Relaxed structures: P-4m2 AlInAs2(100) [zincblende (110)] on Fm-3m ZrO2(110)

3 cells of AlInAs2(100) on 4 of ZrO2(110), with [011] along [1-10]; the film is strained by +0.2% and −0.5% in the plane and +0.2% along its normal. The learned potential PET-MAD placed the film on the substrate, for up to three pairs of terminations. DFT then relaxed up to 6 Å on each side of the interface, with the rest of the substrate held and the rest of the film rigid, and the same atoms of each slab alone.

The strained slab of P-4m2 AlInAs2(100) [zincblende (110)] alone (18 Al, 36 As and 18 In atoms), relaxed in r2SCAN+rVV10:
72
Lattice="7.1852 0 0 0 10.1614 0 0 0 38.4" pbc="T T F"
As 4.197 0.8 7.542
As 6.593 4.187 7.542
As 1.802 7.574 7.542
Al 6.272 1.873 8.304
Al 1.482 5.26 8.304
Al 3.876 8.648 8.304
In 3.04 1.62 9.786
In 5.435 5.007 9.786
In 0.645 8.394 9.786
As 0.535 0.849 9.97
As 2.931 4.237 9.97
As 5.325 7.624 9.97
As 4.288 0.736 11.956
Al 6.594 1.646 12.021
As 6.683 4.123 11.956
Al 1.804 5.033 12.021
As 1.893 7.51 11.956
Al 4.199 8.42 12.021
As 0.513 0.865 14.066
In 3.012 1.634 14.069
As 2.908 4.252 14.066
In 5.407 5.021 14.069
As 5.303 7.64 14.066
In 0.617 8.409 14.069
As 4.315 0.712 16.143
Al 6.604 1.634 16.141
As 6.71 4.099 16.143
Al 1.814 5.021 16.141
As 1.92 7.486 16.143
Al 4.209 8.408 16.141
As 0.513 0.865 18.215
In 3.012 1.634 18.218
As 2.908 4.252 18.215
In 5.407 5.021 18.218
As 5.303 7.64 18.215
In 0.617 8.409 18.218
As 4.315 0.712 20.291
Al 6.604 1.634 20.29
As 6.71 4.099 20.291
Al 1.814 5.021 20.29
As 1.92 7.486 20.291
Al 4.209 8.408 20.29
As 0.513 0.865 22.364
In 3.012 1.634 22.367
As 2.908 4.252 22.364
In 5.407 5.021 22.367
As 5.303 7.64 22.364
In 0.617 8.409 22.367
As 4.315 0.712 24.44
Al 6.604 1.634 24.439
As 6.71 4.099 24.44
Al 1.814 5.021 24.439
As 1.92 7.486 24.44
Al 4.209 8.408 24.439
As 0.491 0.879 26.522
In 3.001 1.642 26.487
As 2.886 4.266 26.522
In 5.396 5.029 26.487
As 5.281 7.653 26.522
In 0.606 8.416 26.487
As 4.311 0.717 28.588
As 6.706 4.104 28.588
As 1.916 7.491 28.588
Al 6.604 1.636 28.652
Al 1.813 5.024 28.652
Al 4.208 8.411 28.652
In 2.654 1.888 30.188
In 5.049 5.275 30.188
In 0.259 8.662 30.188
As 0.333 0.99 30.841
As 2.728 4.377 30.841
As 5.123 7.764 30.841

The interface (18 Al, 36 As, 18 In, 88 O and 44 Zr atoms), relaxed in r2SCAN+rVV10:
204
Lattice="7.1852 0 0 0 10.1614 0 0 0 57.6" pbc="T T F"
O 1.797 1.227 6.954
O 5.389 1.227 6.954
O 1.796 3.863 6.953
O 5.388 3.863 6.953
O 1.797 6.308 6.954
O 5.389 6.308 6.954
O 1.796 8.944 6.953
O 5.388 8.944 6.953
Zr 0.001 5.079 7.217
Zr 3.593 5.079 7.217
Zr 0.001 10.16 7.217
Zr 3.593 10.16 7.217
Zr 1.798 2.539 8.608
Zr 5.391 2.539 8.608
Zr 1.798 7.62 8.608
Zr 5.391 7.62 8.608
O 0.001 1.272 8.79
O 3.593 1.272 8.79
O 0.002 3.796 8.789
O 3.594 3.796 8.789
O 0.001 6.353 8.79
O 3.593 6.353 8.79
O 0.002 8.877 8.789
O 3.594 8.877 8.789
O 1.797 1.271 10.584
O 5.39 1.271 10.584
O 1.797 3.819 10.584
O 5.389 3.819 10.584
O 1.797 6.352 10.584
O 5.39 6.352 10.584
O 1.797 8.9 10.584
O 5.389 8.9 10.584
Zr 0 0 10.657
Zr 3.592 0 10.657
Zr 0 5.081 10.657
Zr 3.592 5.081 10.657
O 0 1.27 12.373
O 3.593 1.27 12.373
Zr 1.796 2.54 12.373
Zr 5.389 2.54 12.373
O 0 3.811 12.373
O 3.593 3.811 12.373
O 0 6.351 12.373
O 3.593 6.351 12.373
Zr 1.796 7.621 12.373
Zr 5.389 7.621 12.373
O 0 8.891 12.373
O 3.593 8.891 12.373
Zr 0 0 14.169
Zr 3.593 0 14.169
O 1.796 1.27 14.169
O 5.389 1.27 14.169
O 1.796 3.811 14.169
O 5.389 3.811 14.169
Zr 0 5.081 14.169
Zr 3.593 5.081 14.169
O 1.796 6.351 14.169
O 5.389 6.351 14.169
O 1.796 8.891 14.169
O 5.389 8.891 14.169
O 0 1.27 15.965
O 3.593 1.27 15.965
Zr 1.796 2.54 15.965
Zr 5.389 2.54 15.965
O 0 3.811 15.965
O 3.593 3.811 15.965
O 0 6.351 15.965
O 3.593 6.351 15.965
Zr 1.796 7.621 15.965
Zr 5.389 7.621 15.965
O 0 8.891 15.965
O 3.593 8.891 15.965
Zr 0 0 17.762
Zr 3.593 0 17.762
O 1.796 1.27 17.762
O 5.389 1.27 17.762
O 1.796 3.811 17.762
O 5.389 3.811 17.762
Zr 0 5.081 17.762
Zr 3.593 5.081 17.762
O 1.796 6.351 17.762
O 5.389 6.351 17.762
O 1.796 8.891 17.762
O 5.389 8.891 17.762
O 0 1.27 19.558
O 3.593 1.27 19.558
Zr 1.796 2.54 19.558
Zr 5.389 2.54 19.558
O 0 3.811 19.558
O 3.593 3.811 19.558
O 0 6.351 19.558
O 3.593 6.351 19.558
Zr 1.796 7.621 19.558
Zr 5.389 7.621 19.558
O 0 8.891 19.558
O 3.593 8.891 19.558
O 1.777 1.21 21.211
O 1.806 6.323 21.24
O 5.389 8.894 21.247
Zr 0.053 0.006 21.294
O 5.357 3.797 21.289
Zr 3.578 10.156 21.274
O 5.454 1.241 21.42
Zr 0.006 5.069 21.419
Zr 3.562 5.095 21.395
O 1.799 8.864 21.39
O 5.339 6.327 21.496
O 1.848 3.787 21.563
O 3.473 1.244 23.033
Zr 5.449 2.436 23.112
O 3.676 8.857 23.051
O 7.079 8.886 23.084
O 6.996 3.776 23.224
O 0.203 6.33 23.168
Zr 1.765 7.72 23.156
Zr 5.408 7.671 23.182
O 0.238 1.249 23.265
Zr 1.846 2.651 23.438
O 3.888 3.762 23.417
O 3.189 6.266 23.372
O 5.326 6.215 24.549
Zr 3.62 0.015 24.679
O 1.782 4.215 24.701
O 5.361 1.289 24.803
O 1.797 9.05 24.767
Zr 7.04 10.111 24.851
Zr 7.077 5.163 24.982
O 5.378 8.938 24.96
Zr 3.725 5.04 25.072
O 2.238 1.44 25.268
O 5.448 4.099 25.814
O 0.732 6.59 25.955
As 4.549 7.011 27.453
As 7.137 0.109 27.585
In 2.182 1.406 27.586
As 2.38 3.94 27.605
In 7.112 7.609 27.616
In 4.9 4.478 27.994
As 3.729 0.113 29.413
Al 6.045 0.909 29.619
Al 3.642 7.77 29.565
As 6.364 3.364 29.734
As 1.345 6.887 29.683
Al 1.416 4.455 29.753
In 2.52 0.946 31.627
As 7.167 0.225 31.708
In 4.923 4.397 31.713
As 4.737 7.02 31.677
In 0.052 7.785 31.743
As 2.449 3.568 31.774
As 3.79 0.072 33.781
Al 6.079 0.995 33.779
As 6.185 3.46 33.781
Al 1.289 4.382 33.779
As 1.395 6.847 33.781
Al 3.684 7.769 33.779
As 7.174 0.226 35.853
In 2.487 0.995 35.856
As 2.384 3.613 35.853
In 4.882 4.382 35.856
As 4.779 7 35.853
In 0.092 7.77 35.856
As 3.79 0.072 37.93
Al 6.079 0.995 37.928
As 6.185 3.46 37.93
Al 1.289 4.382 37.928
As 1.395 6.847 37.93
Al 3.684 7.769 37.928
As 7.174 0.226 40.002
In 2.487 0.995 40.005
As 2.384 3.613 40.002
In 4.882 4.382 40.005
As 4.779 7 40.002
In 0.092 7.77 40.005
As 3.79 0.072 42.078
Al 6.079 0.995 42.077
As 6.185 3.46 42.078
Al 1.289 4.382 42.077
As 1.395 6.847 42.078
Al 3.684 7.769 42.077
As 7.174 0.226 44.151
In 2.487 0.995 44.154
As 2.384 3.613 44.151
In 4.882 4.382 44.154
As 4.779 7 44.151
In 0.092 7.77 44.154
Al 6.067 1.009 46.197
Al 1.276 4.397 46.197
Al 3.671 7.784 46.197
As 3.77 0.094 46.257
As 6.165 3.481 46.257
As 1.375 6.868 46.257
As 0.011 0.213 48.242
As 2.406 3.6 48.242
As 4.801 6.987 48.242
In 2.515 0.982 48.426
In 4.91 4.369 48.426
In 0.12 7.756 48.426
Al 5.755 1.227 49.91
Al 0.965 4.614 49.91
Al 3.36 8.002 49.91
As 3.681 0.154 50.661
As 6.076 3.541 50.661
As 1.286 6.928 50.661

The strained slab of P-4m2 AlInAs2(100) [zincblende (110)] alone (18 Al, 36 As and 18 In atoms), relaxed in r2SCAN+rVV10:
72
Lattice="7.1852 0 0 0 10.1614 0 0 0 38.4" pbc="T T F"
As 6.989 0.34 7.559
As 2.199 3.727 7.559
As 4.594 7.114 7.558
In 2.124 1.238 8.216
In 4.519 4.625 8.216
In 6.915 8.013 8.216
Al 6.076 0.985 9.747
Al 1.285 4.373 9.748
Al 3.681 7.76 9.747
As 3.784 0.066 9.815
As 6.179 3.453 9.816
As 1.389 6.841 9.816
As 7.148 0.228 11.874
In 2.472 0.992 11.914
As 2.357 3.615 11.874
In 4.867 4.379 11.914
As 4.753 7.002 11.873
In 0.076 7.767 11.914
As 3.786 0.06 13.961
Al 6.075 0.983 13.959
As 6.181 3.448 13.961
Al 1.285 4.37 13.959
As 1.391 6.835 13.961
Al 3.68 7.757 13.959
As 7.17 0.214 16.034
In 2.483 0.983 16.036
As 2.38 3.601 16.034
In 4.878 4.37 16.036
As 4.775 6.988 16.034
In 0.088 7.758 16.036
As 3.786 0.06 18.11
Al 6.075 0.983 18.108
As 6.181 3.448 18.11
Al 1.285 4.37 18.108
As 1.391 6.835 18.11
Al 3.68 7.757 18.108
As 7.17 0.214 20.183
In 2.483 0.983 20.185
As 2.38 3.601 20.183
In 4.878 4.37 20.185
As 4.775 6.988 20.183
In 0.088 7.758 20.185
As 3.786 0.06 22.259
Al 6.075 0.983 22.257
As 6.181 3.448 22.259
Al 1.285 4.37 22.257
As 1.391 6.835 22.259
Al 3.68 7.757 22.257
As 7.17 0.214 24.331
In 2.483 0.983 24.334
As 2.38 3.601 24.331
In 4.878 4.37 24.334
As 4.775 6.988 24.331
In 0.088 7.758 24.334
As 3.766 0.082 26.437
Al 6.063 0.997 26.377
As 6.161 3.469 26.437
Al 1.273 4.385 26.377
As 1.371 6.856 26.437
Al 3.668 7.772 26.377
As 0.007 0.201 28.422
As 2.402 3.588 28.422
As 4.797 6.975 28.422
In 2.511 0.97 28.606
In 4.906 4.357 28.606
In 0.116 7.744 28.606
Al 5.751 1.215 30.09
Al 0.961 4.603 30.09
Al 3.356 7.99 30.09
As 3.677 0.142 30.842
As 6.072 3.529 30.842
As 1.282 6.916 30.842
